Relaxed structures from a DFT study of the reaction O-H* + SiMe3(OMe) → O-SiMe3* + MeOH (first ligand exchange) on hydroxylated monoclinic HfO2(-111), with 2.3 terminal OH and 2.3 bridging OH per nm²

They can include metastable forms and reference structures, such as a clean host or a free molecule. Learned potentials proposed many of the starting structures, and made any amorphous part.

A slab (C4H24Hf36O79Si), relaxed in r2SCAN+rVV10 with the first 45 atoms held:
144
Lattice="11.8704 0 0 -4.9449 11.0328 0 0 0 27.5" pbc="T T F"
H 5.751 0.775 6.004
H 0.148 4.439 6
H 6.411 8.122 6.001
O 6.536 0.742 6.556
O 0.933 4.409 6.553
O 7.196 8.091 6.554
H 7.313 2.317 6.789
H 1.708 5.995 6.787
H -3.897 9.674 6.787
O 7.827 3.063 7.194
O 2.221 6.74 7.193
O -3.384 10.418 7.194
O 10.59 0.437 7.717
O 4.985 4.115 7.717
O -0.62 7.793 7.717
O 4.18 0.523 7.891
O -1.425 4.201 7.891
O 4.84 7.878 7.891
O 1.743 1.992 8.309
Hf 9.5 2.307 8.263
O 8.008 5.67 8.308
Hf 3.895 5.984 8.263
O 2.403 9.348 8.307
Hf -1.71 9.662 8.263
Hf 6.26 0.164 8.485
O 8.253 0.694 8.528
Hf 3.756 2.563 8.468
Hf 0.655 3.841 8.484
O 2.648 4.372 8.528
Hf -1.849 6.241 8.467
Hf 6.92 7.519 8.484
O -2.957 8.05 8.527
Hf 4.416 9.918 8.467
Hf 0.508 0.409 8.787
Hf 6.774 4.087 8.787
Hf 1.168 7.764 8.787
O 5.817 2.115 9.188
O 0.213 5.793 9.187
O 6.478 9.47 9.187
O -0.555 2.245 9.378
O 5.71 5.923 9.378
O 0.105 9.6 9.378
O 8.502 3.201 9.728
O 2.897 6.879 9.728
O -2.708 10.556 9.728
O 3.696 2.763 10.433
O -1.904 6.444 10.434
O 4.359 10.12 10.436
O 6.615 0.145 10.788
O 1.008 3.826 10.787
O 7.271 7.508 10.793
O 0.204 0.297 10.938
O 6.47 3.98 10.944
O 0.866 7.653 10.938
Hf 5.494 1.976 11.291
Hf -0.112 5.656 11.294
Hf 6.15 9.332 11.299
Hf -0.268 2.275 11.544
Hf 0.391 9.63 11.54
O 4.224 0.412 11.615
O -1.379 4.091 11.618
Hf 5.993 5.961 11.584
O 4.884 7.768 11.617
O 9.626 1.68 11.675
Hf 8.51 3.498 11.746
O 4.02 5.355 11.682
O -1.588 9.037 11.672
Hf -2.7 10.849 11.75
Hf 2.915 7.168 11.756
Hf 8.366 0.118 11.987
Hf 2.754 3.793 11.981
Hf -2.851 7.475 11.982
O 8.039 5.478 12.344
O 1.77 1.789 12.353
O 2.431 9.143 12.355
O 7.237 1.953 12.499
O 1.635 5.631 12.507
O -3.979 9.307 12.516
O 4.547 3 12.835
O -1.05 6.686 12.842
O 5.214 10.354 12.858
O -0.279 2.529 13.575
O 5.981 6.224 13.617
O 0.371 9.88 13.57
O 8.804 3.522 13.909
O 3.216 7.196 13.949
O -2.409 10.875 13.921
O 2.416 3.647 14.076
O -3.17 7.342 14.079
O 3.081 11.023 14.077
Hf 1.469 1.679 14.508
Hf 7.731 5.359 14.49
Hf 2.125 9.028 14.489
O 5.597 1.379 14.727
O 0.001 5.068 14.732
Hf 7.589 1.932 14.789
Hf 4.494 3.198 14.792
Hf 1.998 5.6 14.795
Hf -1.104 6.883 14.803
O 6.249 8.751 14.822
Hf -3.619 9.277 14.802
Hf 5.15 10.58 14.826
O 0.246 0.095 15.004
Hf -1.26 3.475 15.025
O 6.506 3.763 14.998
O 0.906 7.447 15.009
Hf -0.602 10.82 15.028
Hf 4.993 7.165 15.172
O 9.653 1.584 15.404
O 4.06 5.199 15.383
O -1.545 8.923 15.413
O 3.888 9.046 15.544
O 3.263 1.658 15.575
O -2.327 5.336 15.56
O 0.414 2.716 16.101
O 6.791 6.356 16.076
O 1.078 10.074 16.096
H 0.929 3.467 16.494
H 7.284 7.1 16.501
H 1.59 10.835 16.478
O 7.287 1.36 16.734
O 1.703 5.035 16.738
O -3.859 8.707 16.762
H -3.021 8.671 17.233
H 6.11 9.932 17.232
H 8.069 1.385 17.291
H 2.507 4.968 17.259
H 4.505 10.799 17.295
H 4.82 5.225 17.45
O 4.678 7.275 17.469
C 5.227 10.182 17.834
H 2.061 8.94 17.902
C 4.872 6.025 18.181
Si 4.443 8.629 18.509
H 5.847 6.014 18.662
H 5.607 10.794 18.657
C 2.624 8.762 18.82
H 4.082 5.907 18.927
H 2.239 7.848 19.28
H 2.414 9.589 19.505
H 6.429 8.111 19.903
C 5.363 8.261 20.093
H 4.987 7.401 20.648
H 5.271 9.136 20.742

A slab (C4H24Hf36O79Si), relaxed in r2SCAN+rVV10 with the first 45 atoms held:
144
Lattice="11.8704 0 0 -4.9449 11.0328 0 0 0 27.5" pbc="T T F"
H 5.751 0.775 6.004
H 0.148 4.439 6
H 6.411 8.122 6.001
O 6.536 0.742 6.556
O 0.933 4.409 6.553
O 7.196 8.091 6.554
H 7.313 2.317 6.789
H 1.708 5.995 6.787
H -3.897 9.674 6.787
O 7.827 3.063 7.194
O 2.221 6.74 7.193
O -3.384 10.418 7.194
O 10.59 0.437 7.717
O 4.985 4.115 7.717
O -0.62 7.793 7.717
O 4.18 0.523 7.891
O -1.425 4.201 7.891
O 4.84 7.878 7.891
O 1.743 1.992 8.309
Hf 9.5 2.307 8.263
O 8.008 5.67 8.308
Hf 3.895 5.984 8.263
O 2.403 9.348 8.307
Hf -1.71 9.662 8.263
Hf 6.26 0.164 8.485
O 8.253 0.694 8.528
Hf 3.756 2.563 8.468
Hf 0.655 3.841 8.484
O 2.648 4.372 8.528
Hf -1.849 6.241 8.467
Hf 6.92 7.519 8.484
O -2.957 8.05 8.527
Hf 4.416 9.918 8.467
Hf 0.508 0.409 8.787
Hf 6.774 4.087 8.787
Hf 1.168 7.764 8.787
O 5.817 2.115 9.188
O 0.213 5.793 9.187
O 6.478 9.47 9.187
O -0.555 2.245 9.378
O 5.71 5.923 9.378
O 0.105 9.6 9.378
O 8.502 3.201 9.728
O 2.897 6.879 9.728
O -2.708 10.556 9.728
O 3.697 2.769 10.434
O -1.903 6.444 10.433
O 4.36 10.123 10.436
O 6.616 0.147 10.787
O 1.011 3.825 10.788
O 7.27 7.507 10.792
O 0.205 0.298 10.938
O 6.468 3.98 10.945
O 0.866 7.653 10.939
Hf 5.493 1.978 11.291
Hf -0.109 5.654 11.292
Hf 6.149 9.332 11.298
Hf -0.268 2.275 11.544
Hf 0.392 9.632 11.54
O 4.224 0.411 11.61
O -1.376 4.09 11.616
Hf 5.993 5.962 11.586
O 4.882 7.769 11.613
O 9.628 1.682 11.678
Hf 8.51 3.499 11.746
O 4.019 5.356 11.69
O -1.586 9.034 11.675
Hf -2.698 10.846 11.748
Hf 2.913 7.169 11.757
Hf 8.366 0.12 11.986
Hf 2.753 3.794 11.99
Hf -2.853 7.473 11.979
O 8.041 5.477 12.343
O 1.772 1.787 12.353
O 2.431 9.146 12.353
O 7.237 1.956 12.499
O 1.632 5.631 12.512
O -3.979 9.306 12.513
O 4.54 2.993 12.839
O -1.052 6.674 12.84
O 5.215 10.354 12.858
O -0.271 2.536 13.577
O 5.993 6.239 13.614
O 0.374 9.887 13.57
O 8.812 3.525 13.909
O -2.405 10.871 13.918
O 3.216 7.208 13.951
O 2.404 3.643 14.093
O -3.167 7.345 14.076
O 3.086 11.029 14.076
Hf 1.48 1.67 14.499
Hf 7.728 5.361 14.491
Hf 2.127 9.033 14.489
O 5.604 1.375 14.735
Hf 7.593 1.934 14.792
Hf 4.496 3.195 14.796
O 0.008 5.072 14.781
Hf 2.021 5.61 14.806
Hf -1.105 6.888 14.794
O 6.251 8.753 14.825
Hf -3.618 9.275 14.803
Hf 5.152 10.581 14.825
O 0.249 0.096 15
Hf -1.261 3.476 15.02
O 6.511 3.761 14.989
O 0.901 7.454 14.998
Hf -0.599 10.818 15.033
Hf 4.993 7.168 15.179
O 4.078 5.19 15.32
O 9.662 1.591 15.409
O -1.542 8.921 15.415
O 3.891 9.056 15.539
O 3.264 1.646 15.575
O -2.329 5.34 15.562
O 0.426 2.705 16.114
O 6.788 6.352 16.081
O 1.08 10.07 16.103
H 0.981 3.401 16.516
H 7.28 7.091 16.512
H 1.593 10.831 16.483
O 7.296 1.362 16.736
O 1.859 5.255 16.799
O -3.854 8.709 16.762
H 1.059 5.543 17.247
H -3.018 8.677 17.235
H 6.111 9.925 17.231
H 8.08 1.384 17.291
H 4.497 10.775 17.303
H 4.486 5.211 17.424
O 4.635 7.263 17.441
C 5.227 10.162 17.836
H 2.07 8.972 17.982
C 4.711 5.988 18.144
Si 4.46 8.599 18.507
H 5.71 5.859 18.556
H 5.602 10.771 18.664
H 3.956 5.967 18.93
C 2.652 8.757 18.881
H 2.267 7.835 19.323
H 2.477 9.565 19.597
H 6.489 8.024 19.801
C 5.437 8.193 20.046
H 5.071 7.329 20.6
H 5.394 9.056 20.716

A slab (C4H24Hf36O79Si), relaxed in r2SCAN+rVV10 with the first 45 atoms held:
144
Lattice="11.8704 0 0 -4.9449 11.0328 0 0 0 27.5" pbc="T T F"
H 5.751 0.775 6.004
H 0.148 4.439 6
H 6.411 8.122 6.001
O 6.536 0.742 6.556
O 0.933 4.409 6.553
O 7.196 8.091 6.554
H 7.313 2.317 6.789
H 1.708 5.995 6.787
H -3.897 9.674 6.787
O 7.827 3.063 7.194
O 2.221 6.74 7.193
O -3.384 10.418 7.194
O 10.59 0.437 7.717
O 4.985 4.115 7.717
O -0.62 7.793 7.717
O 4.18 0.523 7.891
O -1.425 4.201 7.891
O 4.84 7.878 7.891
O 1.743 1.992 8.309
Hf 9.5 2.307 8.263
O 8.008 5.67 8.308
Hf 3.895 5.984 8.263
O 2.403 9.348 8.307
Hf -1.71 9.662 8.263
Hf 6.26 0.164 8.485
O 8.253 0.694 8.528
Hf 3.756 2.563 8.468
Hf 0.655 3.841 8.484
O 2.648 4.372 8.528
Hf -1.849 6.241 8.467
Hf 6.92 7.519 8.484
O -2.957 8.05 8.527
Hf 4.416 9.918 8.467
Hf 0.508 0.409 8.787
Hf 6.774 4.087 8.787
Hf 1.168 7.764 8.787
O 5.817 2.115 9.188
O 0.213 5.793 9.187
O 6.478 9.47 9.187
O -0.555 2.245 9.378
O 5.71 5.923 9.378
O 0.105 9.6 9.378
O 8.502 3.201 9.728
O 2.897 6.879 9.728
O -2.708 10.556 9.728
O 3.698 2.763 10.432
O -1.904 6.447 10.433
O 4.359 10.123 10.437
O 6.618 0.146 10.789
O 1.008 3.826 10.785
O 7.27 7.509 10.794
O 0.204 0.298 10.939
O 6.471 3.979 10.944
O 0.865 7.653 10.937
Hf 5.496 1.975 11.29
Hf -0.113 5.655 11.294
Hf 6.148 9.333 11.301
Hf -0.269 2.277 11.544
Hf 0.391 9.63 11.537
O 4.226 0.412 11.614
O -1.381 4.092 11.612
Hf 5.994 5.962 11.585
O 4.884 7.766 11.618
O 9.626 1.681 11.682
Hf 8.509 3.499 11.748
O 4.021 5.352 11.681
O -1.587 9.037 11.673
Hf -2.701 10.849 11.749
Hf 2.915 7.164 11.754
Hf 8.366 0.119 11.993
Hf 2.753 3.792 11.979
Hf -2.851 7.475 11.982
O 8.038 5.48 12.345
O 1.772 1.789 12.351
O 2.432 9.14 12.352
O 7.235 1.954 12.508
O 1.634 5.629 12.504
O -3.979 9.309 12.515
O 4.55 2.997 12.834
O -1.05 6.685 12.842
O 5.207 10.349 12.86
O -0.264 2.552 13.569
O 5.98 6.217 13.62
O 0.375 9.885 13.568
O 8.801 3.535 13.913
O 3.217 7.189 13.945
O -2.403 10.878 13.919
O 2.421 3.651 14.075
O -3.168 7.344 14.081
O 3.066 11.017 14.087
Hf 1.469 1.682 14.507
Hf 7.732 5.361 14.494
Hf 2.13 9.02 14.479
O 0.003 5.071 14.734
O 5.598 1.386 14.766
Hf 7.609 1.935 14.8
Hf 4.494 3.204 14.787
Hf 1.999 5.599 14.796
Hf -1.103 6.883 14.804
O 6.254 8.746 14.82
Hf -3.619 9.278 14.804
Hf 5.148 10.579 14.831
O 0.251 0.095 14.991
Hf -1.258 3.477 15.027
O 6.508 3.76 15.017
O 0.906 7.448 15.009
Hf -0.604 10.819 15.02
Hf 4.995 7.167 15.175
O 9.674 1.569 15.334
O 4.062 5.201 15.395
O -1.54 8.928 15.417
O 3.886 9.036 15.538
O 3.261 1.663 15.578
O -2.323 5.34 15.562
O 0.413 2.714 16.1
O 6.792 6.358 16.082
O 1.087 10.07 16.099
H 0.927 3.464 16.497
H 7.282 7.103 16.506
H 1.644 10.797 16.458
O 1.704 5.034 16.739
O 7.438 1.454 16.778
O -3.86 8.714 16.762
H -3.024 8.676 17.236
H 6.054 10.007 17.158
H 6.655 1.743 17.253
H 2.511 4.971 17.255
H 4.451 10.907 17.299
H 4.852 5.273 17.482
O 4.691 7.321 17.466
C 5.187 10.257 17.784
H 2.035 8.903 17.885
C 4.881 6.086 18.2
Si 4.435 8.698 18.478
H 5.607 10.851 18.6
H 5.845 6.091 18.704
C 2.614 8.788 18.802
H 4.076 5.972 18.931
H 2.266 7.886 19.313
H 2.388 9.642 19.448
H 6.429 8.239 19.885
C 5.359 8.365 20.068
H 5 7.502 20.63
H 5.243 9.244 20.709

A slab (C4H24Hf36O79Si), relaxed in r2SCAN+rVV10 with the first 45 atoms held:
144
Lattice="11.8704 0 0 -4.9449 11.0328 0 0 0 27.5" pbc="T T F"
H 5.751 0.775 6.004
H 0.148 4.439 6
H 6.411 8.122 6.001
O 6.536 0.742 6.556
O 0.933 4.409 6.553
O 7.196 8.091 6.554
H 7.313 2.317 6.789
H 1.708 5.995 6.787
H -3.897 9.674 6.787
O 7.827 3.063 7.194
O 2.221 6.74 7.193
O -3.384 10.418 7.194
O 10.59 0.437 7.717
O 4.985 4.115 7.717
O -0.62 7.793 7.717
O 4.18 0.523 7.891
O -1.425 4.201 7.891
O 4.84 7.878 7.891
O 1.743 1.992 8.309
Hf 9.5 2.307 8.263
O 8.008 5.67 8.308
Hf 3.895 5.984 8.263
O 2.403 9.348 8.307
Hf -1.71 9.662 8.263
Hf 6.26 0.164 8.485
O 8.253 0.694 8.528
Hf 3.756 2.563 8.468
Hf 0.655 3.841 8.484
O 2.648 4.372 8.528
Hf -1.849 6.241 8.467
Hf 6.92 7.519 8.484
O -2.957 8.05 8.527
Hf 4.416 9.918 8.467
Hf 0.508 0.409 8.787
Hf 6.774 4.087 8.787
Hf 1.168 7.764 8.787
O 5.817 2.116 9.188
O 0.213 5.793 9.187
O 6.478 9.47 9.187
O -0.556 2.245 9.378
O 5.71 5.923 9.378
O 0.104 9.6 9.378
O 8.502 3.201 9.728
O 2.897 6.879 9.728
O -2.708 10.556 9.728
O 3.7 2.766 10.434
O -1.906 6.443 10.436
O 4.357 10.118 10.432
O 6.613 0.148 10.786
O 1.005 3.83 10.793
O 7.276 7.5 10.788
O 0.204 0.302 10.943
O 6.471 3.976 10.938
O 0.865 7.652 10.938
Hf 5.493 1.978 11.295
Hf -0.116 5.654 11.299
Hf 6.154 9.331 11.29
Hf 5.996 5.952 11.54
Hf 0.392 9.63 11.544
O 4.227 0.413 11.618
Hf -0.272 2.283 11.584
O -1.382 4.09 11.617
O 4.884 7.767 11.615
O 9.625 1.678 11.682
O 4.016 5.36 11.671
Hf 2.905 7.171 11.75
O -1.584 9.035 11.675
Hf -2.7 10.853 11.746
Hf 8.52 3.49 11.756
Hf 8.359 0.115 11.981
Hf 2.754 3.797 11.982
Hf -2.844 7.473 11.986
O 1.773 1.8 12.344
O 8.036 5.465 12.355
O 2.43 9.145 12.353
O 7.24 1.953 12.506
O 1.626 5.629 12.516
O -3.973 9.308 12.499
O 4.555 3.008 12.843
O 5.207 10.356 12.834
O -1.051 6.676 12.858
O -0.284 2.547 13.617
O 5.977 6.202 13.57
O 0.381 9.884 13.575
O 8.821 3.518 13.948
O 3.196 7.198 13.921
O -2.406 10.877 13.909
O 2.435 3.665 14.079
O -3.184 7.346 14.077
O 3.077 11.002 14.076
Hf 1.466 1.681 14.49
Hf 7.73 5.35 14.489
Hf 2.13 9.034 14.508
O 5.607 1.39 14.732
O 6.257 8.734 14.727
Hf 7.602 1.922 14.795
Hf 4.5 3.206 14.804
O -0.016 5.073 14.822
Hf 1.985 5.599 14.803
Hf -1.116 6.902 14.826
Hf -3.621 9.287 14.789
Hf 5.154 10.553 14.792
O 0.24 0.085 14.999
O 6.511 3.77 15.01
Hf 5.003 7.142 15.028
O 0.906 7.45 15.004
Hf -0.6 10.83 15.025
Hf -1.272 3.487 15.172
O 9.666 1.522 15.382
O 4.06 5.246 15.414
O -1.557 8.939 15.404
O -2.377 5.368 15.544
O 3.278 1.658 15.56
O 3.923 9.013 15.575
O 0.527 2.679 16.076
O 6.683 6.397 16.096
O 1.074 10.071 16.101
H 1.019 3.423 16.501
H 7.195 7.158 16.477
H 1.59 10.822 16.494
O 7.31 1.357 16.738
O 7.947 8.717 16.734
O 1.745 5.029 16.762
H 2.583 4.992 17.233
H -0.162 6.25 17.239
H 8.116 1.289 17.255
H -1.765 7.12 17.3
H -3.14 8.741 17.289
H 10.452 1.546 17.447
O -1.586 3.595 17.469
C -1.046 6.5 17.84
H 7.657 5.251 17.887
C 10.483 2.345 18.18
Si -1.833 4.947 18.508
H -0.419 2.345 18.676
H -0.667 7.11 18.665
C 8.215 5.073 18.808
H 9.684 2.216 18.914
H 7.833 4.154 19.261
H 7.997 5.894 19.496
H 0.142 4.44 19.925
C -0.928 4.581 20.101
H -1.304 3.717 20.65
H -1.035 5.453 20.752

A slab (C3H20Hf36O78Si), relaxed in r2SCAN+rVV10 with the first 45 atoms held:
138
Lattice="11.8704 0 0 -4.9449 11.0328 0 0 0 27.5" pbc="T T F"
H 5.751 0.775 6.004
H 0.148 4.439 6
H 6.411 8.122 6.001
O 6.536 0.742 6.556
O 0.933 4.409 6.553
O 7.196 8.091 6.554
H 7.313 2.317 6.789
H 1.708 5.995 6.787
H -3.897 9.674 6.787
O 7.827 3.063 7.194
O 2.221 6.74 7.193
O -3.384 10.418 7.194
O 10.59 0.437 7.717
O 4.985 4.115 7.717
O -0.62 7.793 7.717
O 4.18 0.523 7.891
O -1.425 4.201 7.891
O 4.84 7.878 7.891
O 1.743 1.992 8.309
Hf 9.5 2.307 8.263
O 8.008 5.67 8.308
Hf 3.895 5.984 8.263
O 2.403 9.348 8.307
Hf -1.71 9.662 8.263
Hf 6.26 0.164 8.485
O 8.253 0.694 8.528
Hf 3.756 2.563 8.468
Hf 0.655 3.841 8.484
O 2.648 4.372 8.528
Hf -1.849 6.241 8.467
Hf 6.92 7.519 8.484
O -2.957 8.05 8.527
Hf 4.416 9.918 8.467
Hf 0.508 0.409 8.787
Hf 6.774 4.087 8.787
Hf 1.168 7.764 8.787
O 5.817 2.115 9.188
O 0.213 5.793 9.187
O 6.478 9.47 9.187
O -0.555 2.245 9.378
O 5.71 5.923 9.378
O 0.105 9.6 9.378
O 8.502 3.201 9.728
O 2.897 6.879 9.728
O -2.708 10.556 9.728
O 3.7 2.767 10.435
O -1.906 6.449 10.435
O 4.358 10.119 10.436
O 6.615 0.148 10.787
O 1.008 3.827 10.786
O 7.273 7.503 10.79
O 0.205 0.3 10.939
O 6.472 3.977 10.94
O 0.865 7.654 10.939
Hf 5.492 1.976 11.297
Hf -0.116 5.655 11.297
Hf 6.149 9.334 11.301
Hf -0.268 2.277 11.545
Hf 5.999 5.953 11.547
Hf 0.394 9.633 11.548
O 4.225 0.414 11.616
O -1.382 4.091 11.614
O 4.887 7.767 11.627
O 9.626 1.682 11.677
O 4.02 5.359 11.674
O -1.582 9.036 11.684
Hf 8.512 3.493 11.751
Hf 2.905 7.172 11.751
Hf -2.698 10.85 11.751
Hf 8.362 0.117 11.991
Hf 2.756 3.797 11.984
Hf -2.85 7.474 11.991
O 1.773 1.795 12.352
O 8.04 5.471 12.357
O 2.431 9.147 12.358
O 7.237 1.949 12.508
O 1.63 5.628 12.503
O -3.97 9.307 12.502
O 4.554 3.007 12.849
O 5.208 10.367 12.849
O -1.061 6.68 12.852
O -0.272 2.547 13.573
O 5.985 6.189 13.58
O 0.392 9.907 13.576
O 8.801 3.526 13.92
O 3.196 7.195 13.918
O -2.408 10.886 13.924
O 2.427 3.66 14.082
O -3.195 7.33 14.099
O 3.087 11.009 14.09
Hf 1.474 1.684 14.502
Hf 7.742 5.35 14.509
Hf 2.126 9.033 14.513
O -0.006 5.066 14.748
O 6.244 8.739 14.707
O 5.598 1.393 14.754
Hf 7.593 1.923 14.81
Hf 4.498 3.211 14.813
Hf 1.986 5.6 14.809
Hf -1.112 6.888 14.816
Hf -3.614 9.285 14.802
Hf 5.152 10.561 14.82
O 0.241 0.098 14.974
Hf -1.258 3.467 15.035
O 6.512 3.77 15.021
Hf 5.001 7.146 15.021
O 0.904 7.446 15.004
Hf -0.598 10.819 15.043
O 9.668 1.574 15.392
O 4.06 5.245 15.411
O -1.532 8.912 15.352
O 3.263 1.668 15.571
O -2.343 5.334 15.576
O 3.917 9.004 15.574
O 0.415 2.699 16.104
O 6.685 6.399 16.11
O 1.077 10.063 16.103
H 0.931 3.45 16.504
H 7.204 7.121 16.52
H 1.596 10.812 16.503
O 7.328 1.31 16.733
O 1.703 4.998 16.734
O -3.891 8.895 16.746
H 11.049 0.389 17.349
H 8.125 1.248 17.267
H 2.491 4.957 17.28
H 5.212 9.882 17.62
H 2.093 0.637 17.791
C 5.997 10.547 18.001
Si -4.233 9.641 18.162
H -1.905 10.374 18.548
C -2.88 10.872 18.539
H 5.64 10.921 18.965
H 6.724 7.625 19.279
H 1.93 0.316 19.513
C 7.515 8.347 19.498
H -3.42 7.791 19.587
H 7.296 8.791 20.472

A slab (C3H20Hf36O78Si), relaxed in r2SCAN+rVV10 with the first 45 atoms held:
138
Lattice="11.8704 0 0 -4.9449 11.0328 0 0 0 27.5" pbc="T T F"
H 5.751 0.775 6.004
H 0.148 4.439 6
H 6.411 8.122 6.001
O 6.536 0.742 6.556
O 0.933 4.409 6.553
O 7.196 8.091 6.554
H 7.313 2.317 6.789
H 1.708 5.995 6.787
H -3.897 9.674 6.787
O 7.827 3.063 7.194
O 2.221 6.74 7.193
O -3.384 10.418 7.194
O 10.59 0.437 7.717
O 4.985 4.115 7.717
O -0.62 7.793 7.717
O 4.18 0.523 7.891
O -1.425 4.201 7.891
O 4.84 7.878 7.891
O 1.743 1.992 8.309
Hf 9.5 2.307 8.263
O 8.008 5.67 8.308
Hf 3.895 5.984 8.263
O 2.403 9.348 8.307
Hf -1.71 9.662 8.263
Hf 6.26 0.164 8.485
O 8.253 0.694 8.528
Hf 3.756 2.563 8.468
Hf 0.655 3.841 8.484
O 2.648 4.372 8.528
Hf -1.849 6.241 8.467
Hf 6.92 7.519 8.484
O -2.957 8.05 8.527
Hf 4.416 9.918 8.467
Hf 0.508 0.409 8.787
Hf 6.774 4.087 8.787
Hf 1.168 7.764 8.787
O 5.817 2.115 9.188
O 0.213 5.793 9.187
O 6.478 9.47 9.187
O -0.555 2.245 9.378
O 5.71 5.923 9.378
O 0.105 9.6 9.378
O 8.502 3.201 9.728
O 2.897 6.879 9.728
O -2.708 10.556 9.728
O 3.699 2.768 10.434
O -1.906 6.448 10.437
O 4.36 10.12 10.435
O 6.614 0.147 10.785
O 1.006 3.828 10.786
O 7.276 7.503 10.791
O 0.206 0.298 10.939
O 6.47 3.976 10.938
O 0.865 7.656 10.94
Hf 5.49 1.977 11.296
Hf -0.116 5.656 11.298
Hf 6.153 9.331 11.297
Hf -0.268 2.277 11.544
Hf 5.998 5.954 11.546
O 4.222 0.414 11.612
O -1.381 4.089 11.618
O 4.887 7.768 11.621
Hf 0.393 9.634 11.551
O 9.626 1.679 11.674
O 4.02 5.361 11.675
O -1.583 9.037 11.687
Hf 8.511 3.49 11.751
Hf 2.906 7.173 11.751
Hf -2.698 10.852 11.752
Hf 8.36 0.117 11.986
Hf 2.755 3.799 11.984
Hf -2.847 7.472 11.995
O 1.769 1.797 12.352
O 8.036 5.467 12.356
O 2.433 9.148 12.356
O 7.235 1.947 12.503
O 1.63 5.632 12.503
O -3.97 9.306 12.51
O 4.551 3.009 12.845
O 5.215 10.363 12.848
O -1.06 6.676 12.856
O -0.281 2.529 13.577
O 5.984 6.205 13.578
O 0.401 9.924 13.576
O 8.801 3.511 13.917
O 3.199 7.202 13.923
O -2.413 10.895 13.927
O 2.423 3.665 14.079
O -3.194 7.323 14.096
O 3.091 11.014 14.085
Hf 1.47 1.686 14.508
Hf 7.737 5.347 14.505
Hf 2.129 9.039 14.511
O 5.596 1.397 14.748
O -0.008 5.063 14.749
O 6.259 8.743 14.744
Hf 7.589 1.923 14.808
Hf 4.495 3.219 14.808
Hf 1.983 5.605 14.808
Hf -1.115 6.88 14.823
Hf -3.611 9.282 14.803
Hf 5.159 10.564 14.811
O 0.246 0.092 15.018
Hf -1.261 3.46 15.039
O 6.509 3.771 15.013
Hf 5.004 7.146 15.031
O 0.903 7.449 15.001
Hf -0.601 10.833 15.047
O -1.518 8.918 15.305
O 9.666 1.564 15.414
O 4.059 5.249 15.41
O 3.263 1.684 15.562
O -2.35 5.313 15.565
O 3.925 9.02 15.574
O 0.419 2.71 16.104
O 6.685 6.39 16.107
O 1.084 10.064 16.101
H 0.933 3.463 16.501
H 7.205 7.131 16.492
H 1.598 10.814 16.505
O 7.308 1.328 16.736
O 1.703 5.012 16.735
O -3.787 8.739 16.742
H 8.101 1.286 17.277
H 2.494 4.969 17.278
H -0.707 7.629 17.495
H 2.49 0.226 17.655
H -0.909 10.347 17.676
H -2.036 6.462 17.779
C -1.587 7.404 18.11
Si -2.83 8.811 18.075
C -1.901 10.445 18.135
H -1.209 7.237 19.122
H -1.711 10.765 19.164
H 7.36 7.73 19.532
C 7.919 8.669 19.561
H 7.193 9.485 19.579
H -3.392 8.696 20.499
